Relaxed structures from a DFT study of CHCHO adsorbed on Rh(111)

They can include metastable forms and reference structures, such as a clean host or a free molecule. Learned potentials proposed many of the starting structures, and made any amorphous part.

A slab (C2H2ORh64), relaxed in rev-vdW-DF2 with the first 32 atoms held:
69
Lattice="10.7803 0 0 -5.3901 9.336 0 0 0 22.5" pbc="T T F"
Rh 0 1.556 6
Rh 2.695 1.556 6
Rh 5.39 1.556 6
Rh 8.085 1.556 6
Rh -1.347 3.89 6
Rh 1.347 3.89 6
Rh 4.043 3.89 6
Rh 6.738 3.89 6
Rh -2.695 6.224 6
Rh 0 6.224 6
Rh 2.695 6.224 6
Rh 5.39 6.224 6
Rh -4.043 8.558 6
Rh -1.348 8.558 6
Rh 1.348 8.558 6
Rh 4.043 8.558 6
Rh 1.347 0.778 8.2
Rh 4.043 0.778 8.2
Rh 6.738 0.778 8.2
Rh 9.433 0.778 8.2
Rh 0 3.112 8.2
Rh 2.695 3.112 8.2
Rh 5.39 3.112 8.2
Rh 8.085 3.112 8.2
Rh -1.347 5.446 8.2
Rh 1.347 5.446 8.2
Rh 4.043 5.446 8.2
Rh 6.738 5.446 8.2
Rh -2.695 7.78 8.2
Rh 0 7.78 8.2
Rh 2.695 7.78 8.2
Rh 5.39 7.78 8.2
Rh 2.685 0.012 10.361
Rh 5.383 0.005 10.366
Rh 8.079 0 10.365
Rh 10.769 0.006 10.37
Rh -1.351 2.34 10.365
Rh 1.345 2.343 10.372
Rh 4.035 2.35 10.38
Rh 6.729 2.339 10.361
Rh 0.001 4.67 10.366
Rh 2.687 4.673 10.382
Rh 5.373 4.667 10.38
Rh 8.077 4.672 10.366
Rh -1.347 7.002 10.364
Rh 1.347 7 10.366
Rh 4.034 7 10.372
Rh 6.723 7.005 10.361
Rh 5.39 1.545 12.525
Rh -0.007 1.572 12.531
Rh 2.679 1.552 12.523
Rh 8.082 1.558 12.526
Rh -1.37 3.893 12.53
Rh 6.747 3.896 12.525
Rh -2.717 6.237 12.528
Rh 5.386 6.24 12.523
Rh -0.054 6.255 12.518
Rh -4.054 8.565 12.531
Rh -1.37 8.571 12.528
Rh 1.333 8.576 12.53
Rh 4.025 8.556 12.531
Rh 1.326 3.906 12.61
Rh 4.068 3.875 12.611
Rh 2.671 6.236 12.61
C 1.832 5.165 14.196
O 3.874 3.991 14.661
H 1.014 5.637 14.767
C 2.827 4.597 15.048
H 2.707 4.674 16.145

A slab (C2H2ORh64), relaxed in rev-vdW-DF2 with the first 32 atoms held:
69
Lattice="10.7803 0 0 -5.3901 9.336 0 0 0 22.5" pbc="T T F"
Rh 0 1.556 6
Rh 2.695 1.556 6
Rh 5.39 1.556 6
Rh 8.085 1.556 6
Rh -1.347 3.89 6
Rh 1.347 3.89 6
Rh 4.043 3.89 6
Rh 6.738 3.89 6
Rh -2.695 6.224 6
Rh 0 6.224 6
Rh 2.695 6.224 6
Rh 5.39 6.224 6
Rh -4.043 8.558 6
Rh -1.348 8.558 6
Rh 1.348 8.558 6
Rh 4.043 8.558 6
Rh 1.347 0.778 8.2
Rh 4.043 0.778 8.2
Rh 6.738 0.778 8.2
Rh 9.433 0.778 8.2
Rh 0 3.112 8.2
Rh 2.695 3.112 8.2
Rh 5.39 3.112 8.2
Rh 8.085 3.112 8.2
Rh -1.347 5.446 8.2
Rh 1.347 5.446 8.2
Rh 4.043 5.446 8.2
Rh 6.738 5.446 8.2
Rh -2.695 7.78 8.2
Rh 0 7.78 8.2
Rh 2.695 7.78 8.2
Rh 5.39 7.78 8.2
Rh -0.002 0.015 10.383
Rh 2.689 0.009 10.369
Rh 5.383 0.006 10.363
Rh 8.084 0.005 10.362
Rh -1.34 2.333 10.38
Rh 1.345 2.338 10.384
Rh 4.032 2.335 10.366
Rh 6.735 2.337 10.366
Rh -2.689 4.67 10.361
Rh -0.001 4.664 10.368
Rh 2.686 4.666 10.369
Rh 5.381 4.669 10.365
Rh -4.042 7.014 10.362
Rh -1.347 7.007 10.373
Rh 1.345 7.003 10.364
Rh 4.039 7.007 10.363
Rh 5.398 1.558 12.531
Rh 8.06 1.56 12.523
Rh -1.362 3.911 12.526
Rh 4.077 3.916 12.514
Rh 6.741 3.904 12.527
Rh -2.697 6.231 12.53
Rh 0.007 6.222 12.531
Rh 2.692 6.242 12.531
Rh 5.396 6.235 12.528
Rh 4.032 8.549 12.524
Rh -4.037 8.55 12.523
Rh -1.353 8.574 12.532
Rh 1.34 8.56 12.528
Rh -0.039 1.545 12.605
Rh 2.705 1.566 12.618
Rh 1.354 3.899 12.616
C 2.177 2.819 14.2
O 0.128 1.657 14.662
H 2.995 3.292 14.771
C 1.174 2.264 15.05
H 1.285 2.352 16.148
